Relaxed structures: Mo(110) on SrF2(111) (fluorite structure)

The metal film is strained to fit the substrate, and the learned potential PET-MAD placed it. DFT then relaxed the substrate's upper half and the film's two nearest planes, with the rest of the film rigid.

The substrate's slab alone (24 F and 12 Sr atoms), relaxed in r2SCAN+rVV10:
36
Lattice="6.1129 3.5293 0 -4.0753 7.0586 0 0 0 28.3313" pbc="T T F"
F 0.007 2.352 5.5
F -2.031 5.881 5.5
F 2.044 5.881 5.5
F 0.007 9.411 5.5
Sr 0.004 4.706 6.324
Sr 4.08 4.706 6.324
Sr -2.033 8.235 6.324
Sr 2.042 8.235 6.324
F -2.032 3.53 7.173
F 2.043 3.53 7.173
F -4.07 7.059 7.173
F 0.005 7.059 7.173
F 0.002 4.705 8.812
F 4.077 4.705 8.812
F -2.036 8.234 8.812
F 2.039 8.234 8.812
Sr 0 0 9.662
Sr -2.038 3.529 9.662
Sr 2.038 3.529 9.662
Sr 0 7.059 9.662
F 0.001 2.353 10.514
F 4.076 2.353 10.514
F -2.036 5.882 10.514
F 2.039 5.882 10.514
F -2.036 3.526 12.153
F 2.039 3.525 12.153
F -4.074 7.055 12.153
F 0.002 7.055 12.153
Sr -0.001 2.35 13.002
Sr -2.038 5.88 13.002
Sr 2.037 5.88 13.002
Sr -0.001 9.409 13.002
F 0 4.703 13.824
F 4.075 4.703 13.824
F -2.037 8.232 13.824
F 2.038 8.232 13.824

The strained film alone (32 Mo atoms), relaxed in r2SCAN+rVV10:
32
Lattice="6.1129 3.5293 0 -4.0753 7.0586 0 0 0 28.3313" pbc="T T F"
Mo -1.425 2.475 16.248
Mo 1.377 2.917 16.248
Mo 4.178 3.358 16.248
Mo -0.916 5.122 16.248
Mo 1.886 5.564 16.248
Mo -3.208 7.328 16.248
Mo -0.406 7.769 16.248
Mo 2.395 8.211 16.248
Mo -0.277 1.372 18.335
Mo 2.525 1.813 18.335
Mo 0.233 4.019 18.335
Mo 3.035 4.46 18.335
Mo -2.06 6.225 18.335
Mo 0.742 6.666 18.335
Mo 3.544 7.107 18.335
Mo 1.252 9.313 18.335
Mo -1.423 2.475 20.541
Mo 1.379 2.916 20.541
Mo 4.181 3.357 20.541
Mo -0.913 5.122 20.541
Mo 1.889 5.563 20.541
Mo -3.206 7.328 20.541
Mo -0.404 7.769 20.541
Mo 2.398 8.21 20.541
Mo -0.277 1.372 22.764
Mo 2.525 1.813 22.764
Mo 0.233 4.019 22.764
Mo 3.035 4.46 22.764
Mo -2.059 6.225 22.764
Mo 0.742 6.666 22.764
Mo 3.544 7.107 22.764
Mo 1.252 9.313 22.764
